Relaxed point defects in LaSbS3 (Pna21)

Each is one defect in a periodic cell, named by the atoms that it adds and removes. Nearby atoms may have rearranged, and its site needn't be the most stable one. Unless it was free, the lattice is the bulk crystal's, which may come from another functional.

La in place of one S atom (La13S35Sb12, charge -2, atomic moments summing to 0.5 μB), loosely relaxed in r2SCAN:
60
Lattice="0 -10.7917 0 -11.658 0 0 0 0 -12.2373" pbc="T T T"
La -3.762 -5.253 -12.154
S -0.422 -1.362 -12.15
S -6.376 -4.064 -11.974
S -9.636 -4.319 -11.604
S -11.218 -9.156 -10.277
S -1.52 -5.923 -10.305
La -2.135 -0.006 -10.301
S -7.879 -10.766 -10.234
S -5.244 -6.962 -10.228
La -7.969 -6.047 -10.184
Sb -11.175 -2.838 -10.177
S -3.244 -3.211 -10.065
Sb -4.949 -1.435 -10.002
La -7.916 -2.718 -9.807
Sb -0.472 -7.404 -8.653
Sb -5.859 -8.758 -8.551
S -2.597 -8.61 -8.268
S -9.864 -4.683 -8.218
S -0.53 -1.018 -8.191
La -9.676 -10.33 -8.105
La -3.718 -5.527 -8.12
S -6.299 -4.281 -8.11
S -8.153 -7.779 -8.037
S -4.436 -0.619 -7.653
S -9.156 -1.86 -6.453
Sb -11.251 -3.163 -6.319
La -2.131 -10.68 -6.145
La -7.946 -5.434 -6.094
S -11.23 -9.147 -6.043
S -5.362 -6.884 -5.988
S -1.557 -5.933 -6.043
S -3.377 -3.497 -6.04
S -7.354 -10.258 -5.925
Sb -5.439 -2.201 -5.932
Sb -6.325 -8.65 -4.363
Sb -0.451 -7.451 -4.403
S -10.255 -4.618 -4.45
S -0.446 -1.371 -4.444
La -9.538 -10.746 -4.142
S -2.552 -8.709 -4.058
S -4.415 -0.701 -4.107
S -8.434 -7.433 -4.025
La -3.732 -5.562 -4.023
S -6.337 -4.151 -4.015
Sb -11.051 -3.806 -2.217
La -2.002 -0.347 -2.154
S -7.355 -10.299 -2.064
S -11.259 -9.391 -2.148
S -3.335 -3.349 -2.069
S -9.186 -2.071 -2.138
Sb -5.411 -2.014 -2.101
S -5.438 -6.796 -1.869
S -1.641 -5.928 -1.927
La -8.063 -5.073 -1.892
Sb -6.258 -8.721 -0.475
S -4.315 -0.502 -0.494
Sb -0.47 -7.508 -0.423
La -9.65 -10.689 -0.162
S -2.471 -8.846 -0.201
S -8.51 -7.662 -0.2

Sb in place of one S atom (La12S35Sb13, charge -1), loosely relaxed in r2SCAN:
60
Lattice="0 -10.7917 0 -11.658 0 0 0 0 -12.2373" pbc="T T T"
La -9.477 -10.651 -12.211
La -3.662 -5.542 -12.202
S -6.254 -4.054 -12.202
S -4.337 -0.664 -12.164
S -0.458 -1.323 -12.144
Sb -5.425 -2.228 -10.593
Sb -11.364 -3.134 -10.427
S -3.302 -3.405 -10.206
S -9.183 -1.99 -10.206
La -2.211 -0.064 -10.173
S -7.327 -10.227 -10.079
S -11.247 -9.38 -10.124
S -5.379 -6.815 -10.12
S -1.547 -5.992 -10.115
La -7.928 -5.312 -10.124
Sb -6.239 -8.649 -8.501
Sb -0.381 -7.535 -8.516
S -2.532 -8.691 -8.164
S -8.369 -7.445 -8.164
La -9.471 -10.662 -8.131
La -3.637 -5.537 -8.112
S -10.14 -4.733 -8.056
S -6.25 -4.042 -8.062
S -4.298 -0.598 -8.075
S -0.427 -1.273 -8.011
Sb -5.372 -2.19 -6.486
Sb -11.261 -3.133 -6.393
S -7.321 -10.218 -6.052
S -11.215 -9.296 -6.103
S -5.409 -6.792 -6.057
La -8.035 -5.288 -6.084
S -3.259 -3.385 -6.141
S -9.11 -1.991 -6.116
La -2.157 -0.021 -6.057
S -1.49 -5.954 -6.013
Sb -6.215 -8.652 -4.472
Sb -0.395 -7.537 -4.428
La -9.519 -10.656 -4.06
S -2.542 -8.694 -4.072
S -8.359 -7.489 -4.121
S -6.226 -4.028 -4.056
S -0.45 -1.255 -4.124
La -3.629 -5.519 -4.043
S -10.083 -4.793 -3.99
S -4.315 -0.601 -3.984
Sb -5.407 -2.191 -2.41
Sb -11.16 -3.351 -2.242
La -7.901 -5.385 -2.073
S -3.287 -3.385 -2.052
S -7.32 -10.226 -1.956
S -11.217 -9.378 -1.98
S -5.35 -6.852 -2.004
S -9.137 -1.962 -2.045
La -2.128 -0.131 -2.041
S -1.555 -6 -1.937
Sb -6.181 -8.694 -0.377
Sb -0.455 -7.571 -0.31
S -2.663 -8.818 -0.042
S -8.302 -7.481 -0.004
Sb -10.299 -4.985 -0.04
